Relaxed surfaces of CuAu2Al (Fm-3m)

Miller indices refer to the conventional cell with roughly a = 6.2 Å. A slab's termination, or an adsorbate's site, needn't be the most stable one. Unless it was free, the lattice is the bulk crystal's, which may come from another functional.

A (110) slab (4 Al, 8 Au and 4 Cu atoms), relaxed in r2SCAN:
16
Lattice="4.4054 0 0 0 6.2302 0 0 0 20.8281" pbc="T T F"
Au 2.203 1.589 7.021
Au 2.203 4.641 7.021
Al 0 3.115 7.195
Cu 0 0 7.263
Al 2.203 0 9.093
Cu 2.203 3.115 9.226
Au 0 1.59 9.441
Au 0 4.64 9.441
Au 2.203 1.525 11.387
Au 2.203 4.705 11.387
Cu 0 0 11.603
Al 0 3.115 11.735
Al 2.203 0 13.633
Cu 2.203 3.115 13.565
Au 0 1.526 13.807
Au 0 4.704 13.807

A (110) slab with CO2H added as an adsorbate (8 Al, 16 Au, 1 C, 8 Cu, 1 H and 2 O atoms), relaxed in r2SCAN with the first 16 atoms held:
36
Lattice="4.4054 6.2302 0 -4.4054 6.2302 0 0 0 20.8281" pbc="T T F"
Au -2.203 4.641 5.771
Au 2.203 4.641 5.771
Au -2.203 7.819 5.771
Au 2.203 7.819 5.771
Al 0 3.115 5.945
Al 0 9.345 5.945
Cu 0 0 6.013
Cu 0 6.23 6.013
Al -2.203 6.23 7.843
Al 2.203 6.23 7.843
Cu -2.203 3.115 7.976
Cu 2.203 3.115 7.976
Au 0 1.59 8.191
Au 0 4.64 8.191
Au 0 7.82 8.191
Au 0 10.87 8.191
Au -2.203 4.745 10.089
Au 2.203 7.754 10.082
Au 2.203 4.59 10.221
Cu 0.023 6.216 10.329
Cu 4.382 6.216 10.329
Al -0.011 3.141 10.415
Au -2.203 7.715 10.379
Al 0.011 9.372 10.415
Cu -2.203 3.319 12.336
Au -0.224 1.577 12.424
Al 2.203 6.148 12.387
Au 0.224 7.807 12.424
Cu 2.203 3.173 12.519
Au -0.013 4.76 12.568
Al -2.203 6.143 12.605
Au 0.013 10.99 12.568
O -2.203 7.089 14.203
C -2.203 8.363 14.157
H 2.203 3.631 15.264
O -2.203 8.9 15.367

A (110) slab with CO2H added as an adsorbate (8 Al, 16 Au, 1 C, 8 Cu, 1 H and 2 O atoms), relaxed in r2SCAN with the first 16 atoms held:
36
Lattice="4.4054 6.2302 0 -4.4054 6.2302 0 0 0 20.8281" pbc="T T F"
Au -2.203 4.641 5.771
Au 2.203 4.641 5.771
Au -2.203 7.819 5.771
Au 2.203 7.819 5.771
Al 0 3.115 5.945
Al 0 9.345 5.945
Cu 0 0 6.013
Cu 0 6.23 6.013
Al -2.203 6.23 7.843
Al 2.203 6.23 7.843
Cu -2.203 3.115 7.976
Cu 2.203 3.115 7.976
Au 0 1.59 8.191
Au 0 4.64 8.191
Au 0 7.82 8.191
Au 0 10.87 8.191
Au -2.198 7.718 10.091
Au 2.19 7.698 10.077
Au 2.155 4.617 10.248
Au -2.177 4.762 10.257
Cu 4.361 6.202 10.301
Al -0.028 3.097 10.412
Al 0.042 9.356 10.37
Cu -0.01 6.189 10.533
Cu -1.954 3.062 12.243
Cu -1.954 9.125 12.334
Al 2.342 6.257 12.384
Au 0.134 1.436 12.523
Al -2.033 6.404 12.534
Au 0.284 7.905 12.507
Au 0.123 10.919 12.465
Au 0.398 4.453 12.659
O -1.64 5.805 14.266
C -0.67 5.006 14.359
H 0.291 3.945 15.547
O -0.454 4.56 15.582

A (110) slab with CO2H added as an adsorbate (8 Al, 16 Au, 1 C, 8 Cu, 1 H and 2 O atoms), relaxed in r2SCAN with the first 16 atoms held:
36
Lattice="4.4054 6.2302 0 -4.4054 6.2302 0 0 0 20.8281" pbc="T T F"
Au -2.203 4.641 5.771
Au 2.203 4.641 5.771
Au -2.203 7.819 5.771
Au 2.203 7.819 5.771
Al 0 3.115 5.945
Al 0 9.345 5.945
Cu 0 0 6.013
Cu 0 6.23 6.013
Al -2.203 6.23 7.843
Al 2.203 6.23 7.843
Cu -2.203 3.115 7.976
Cu 2.203 3.115 7.976
Au 0 1.59 8.191
Au 0 4.64 8.191
Au 0 7.82 8.191
Au 0 10.87 8.191
Au -2.203 4.786 10.115
Au 2.203 7.732 10.084
Au 2.203 4.591 10.236
Cu 0.025 6.22 10.277
Cu 4.381 6.22 10.277
Al -0.036 3.136 10.413
Au -2.203 7.764 10.383
Al 0.036 9.366 10.413
Cu -2.203 3.214 12.279
Au -0.142 1.526 12.406
Al 2.203 6.18 12.391
Au 0.142 7.756 12.406
Cu 2.203 3.14 12.548
Au -0.041 4.758 12.486
Au 0.041 10.988 12.486
Al -2.203 6.252 12.698
O -2.203 6.707 14.472
O -2.203 8.963 14.516
C -2.203 7.848 15.053
H -2.203 7.801 16.149

A (110) slab with CO2H added as an adsorbate (8 Al, 16 Au, 1 C, 8 Cu, 1 H and 2 O atoms), relaxed in r2SCAN with the first 16 atoms held:
36
Lattice="4.4054 6.2302 0 -4.4054 6.2302 0 0 0 20.8281" pbc="T T F"
Au -2.203 4.641 5.771
Au 2.203 4.641 5.771
Au -2.203 7.819 5.771
Au 2.203 7.819 5.771
Al 0 3.115 5.945
Al 0 9.345 5.945
Cu 0 0 6.013
Cu 0 6.23 6.013
Al -2.203 6.23 7.843
Al 2.203 6.23 7.843
Cu -2.203 3.115 7.976
Cu 2.203 3.115 7.976
Au 0 1.59 8.191
Au 0 4.64 8.191
Au 0 7.82 8.191
Au 0 10.87 8.191
Au 2.204 4.689 10.11
Au 2.204 7.771 10.11
Au -2.212 4.751 10.206
Au -2.212 7.709 10.206
Cu 0.018 6.23 10.346
Cu 4.377 6.23 10.308
Al -0.006 3.133 10.416
Al -0.006 9.328 10.416
Cu 2.187 3.107 12.298
Cu 2.187 9.354 12.298
Al 2.189 6.23 12.364
Au -0.046 1.531 12.457
Au 0.007 4.682 12.482
Au 0.007 7.778 12.482
Au -0.046 10.929 12.457
Al -2.236 6.23 12.737
O -2.312 6.23 14.527
O -0.154 6.23 15.173
C -1.346 6.23 15.41
H -1.726 6.23 16.443
